Relaxed structures: CaRhZn

One point defect at a time was put into CaRhZn: Ca vacancy; Rh-on-Zn antisite. The perfect cell has 36 atoms. Its lattice was held, and the atoms relaxed.

A neutral Ca vacancy in CaRhZn (C2/m), 36-atom cell, relaxed in r2SCAN:
35
Lattice="7.8807 2.8353 -3.6065 -7.8807 2.8353 -3.6065 0 5.6705 7.213" pbc="T T T"
Rh 0 5.686 -7.158
Ca 0 4.442 -4.435
Rh -2.701 5.592 -3.681
Rh 2.701 5.592 -3.681
Rh -2.611 2.827 -3.595
Rh 2.611 2.827 -3.595
Zn -3.915 4.26 -1.787
Zn 3.915 4.26 -1.787
Zn -1.312 4.151 -1.746
Zn 1.312 4.151 -1.746
Zn -6.547 4.259 -1.712
Zn 6.547 4.259 -1.712
Ca -1.921 7.075 -1.377
Ca 1.921 7.075 -1.377
Ca -2.617 1.425 -0.922
Ca 2.617 1.425 -0.922
Rh -5.166 5.764 -0.074
Rh 5.166 5.764 -0.074
Rh 0 2.816 0.08
Rh 0 8.649 0.136
Rh 0 5.502 0.158
Ca -2.641 9.841 0.945
Ca 2.641 9.841 0.945
Ca -2.773 4.332 1.031
Ca 2.773 4.332 1.031
Zn -3.908 7.105 1.757
Zn -1.307 7.077 1.785
Zn 1.307 7.077 1.785
Zn 3.908 7.105 1.757
Zn -6.56 7.177 1.824
Zn 6.56 7.177 1.824
Ca 0 4.068 2.76
Rh -2.622 5.681 3.619
Rh 2.622 5.681 3.619
Ca 0 7.083 4.542

A neutral Ca vacancy in CaRhZn (C2/m), 36-atom cell, relaxed in PBEsol (doubtful: it relaxed to a cell whose proportions differ from the given one's by over 8%):
35
Lattice="7.836 2.8049 -3.5879 -7.836 2.8049 -3.5879 0 5.6098 7.1757" pbc="T T T"
Rh 0 5.628 -7.127
Ca 0 4.389 -4.416
Rh -2.682 5.539 -3.656
Rh 2.682 5.539 -3.656
Rh -2.597 2.795 -3.576
Rh 2.597 2.795 -3.576
Zn -3.895 4.213 -1.781
Zn 3.895 4.213 -1.781
Zn -1.304 4.117 -1.744
Zn 1.304 4.117 -1.744
Zn -6.512 4.213 -1.709
Zn 6.512 4.213 -1.709
Ca -1.947 7.001 -1.341
Ca 1.947 7.001 -1.341
Ca -2.605 1.408 -0.921
Ca 2.605 1.408 -0.921
Rh -5.136 5.696 -0.071
Rh 5.136 5.696 -0.071
Rh 0 2.785 0.072
Rh 0 8.551 0.132
Rh 0 5.452 0.153
Ca -2.622 9.744 0.941
Ca 2.622 9.744 0.941
Ca -2.744 4.278 1.018
Ca 2.744 4.278 1.018
Zn -3.886 7.026 1.751
Zn -1.299 7.003 1.782
Zn 1.299 7.003 1.782
Zn 3.886 7.026 1.751
Zn -6.523 7.091 1.812
Zn 6.523 7.091 1.812
Ca 0 4.031 2.743
Rh -2.612 5.619 3.597
Rh 2.612 5.619 3.597
Ca 0 7.008 4.522

A neutral Rh-on-Zn antisite in CaRhZn (C2/m), 36-atom cell, relaxed in r2SCAN:
36
Lattice="7.8807 2.8353 -3.6065 -7.8807 2.8353 -3.6065 0 5.6705 7.213" pbc="T T T"
Ca 0.013 4.301 -4.585
Rh -2.623 2.846 -3.619
Rh 2.629 2.84 -3.597
Rh -2.627 5.671 -3.607
Rh 2.673 5.665 -3.547
Ca 0.049 7.09 -2.71
Zn 3.962 4.247 -1.78
Rh -6.567 4.253 -1.803
Zn -3.988 4.252 -1.805
Zn -1.335 4.259 -1.827
Zn 1.313 4.253 -1.803
Zn 6.615 4.254 -1.801
Ca -2.626 1.422 -0.961
Ca -2.607 7.082 -0.973
Ca 2.578 1.416 -0.897
Ca 2.631 7.091 -0.94
Rh -0.046 2.841 -0.06
Rh -0.002 5.665 -0.01
Rh 5.25 5.66 0.012
Rh 0.002 8.517 0.003
Rh -5.208 5.682 0.052
Ca -2.628 4.248 0.961
Ca 2.614 4.205 0.978
Ca -2.647 9.929 0.973
Ca 2.613 9.971 0.983
Zn -6.567 7.088 1.803
Zn -3.928 7.098 1.829
Zn -1.311 7.089 1.796
Zn 1.313 7.088 1.803
Zn 3.938 7.088 1.811
Zn 6.555 7.079 1.778
Ca 0.014 4.205 2.623
Rh -2.627 5.671 3.607
Rh 2.625 5.659 3.604
Rh 7.835 8.494 3.555
Ca -0.005 7.085 4.546

A neutral Rh-on-Zn antisite in CaRhZn (C2/m), 36-atom cell, relaxed in PBEsol (doubtful: it relaxed to a cell whose proportions differ from the given one's by over 8%):
36
Lattice="7.836 2.8049 -3.5879 -7.836 2.8049 -3.5879 0 5.6098 7.1757" pbc="T T T"
Ca 0.014 4.254 -4.558
Rh -2.606 2.815 -3.599
Rh 2.615 2.809 -3.579
Rh -2.612 5.61 -3.588
Rh 2.651 5.606 -3.535
Ca 0.041 7.013 -2.693
Rh -6.53 4.207 -1.794
Zn -3.96 4.206 -1.799
Zn -1.325 4.213 -1.813
Zn 1.306 4.207 -1.794
Zn 3.937 4.201 -1.775
Zn 6.572 4.209 -1.789
Ca -2.611 1.407 -0.956
Ca -2.597 7.006 -0.965
Ca 2.571 1.401 -0.894
Ca 2.614 7.015 -0.936
Rh -0.039 2.808 -0.053
Rh -5.185 5.618 0.046
Rh -0.003 5.605 -0.008
Rh 5.218 5.6 0.011
Rh 0.001 8.424 0.002
Ca -2.613 4.202 0.956
Ca 2.598 4.161 0.97
Ca -2.627 9.823 0.965
Ca 2.598 9.864 0.975
Zn -6.53 7.012 1.794
Zn -3.908 7.021 1.818
Zn -1.304 7.012 1.788
Zn 1.306 7.012 1.794
Zn 3.916 7.013 1.8
Zn 6.52 7.003 1.77
Ca 0.014 4.161 2.613
Rh -2.612 5.61 3.588
Rh 2.611 5.6 3.586
Ca -0.002 7.01 4.524
Rh -0.039 5.601 7.129
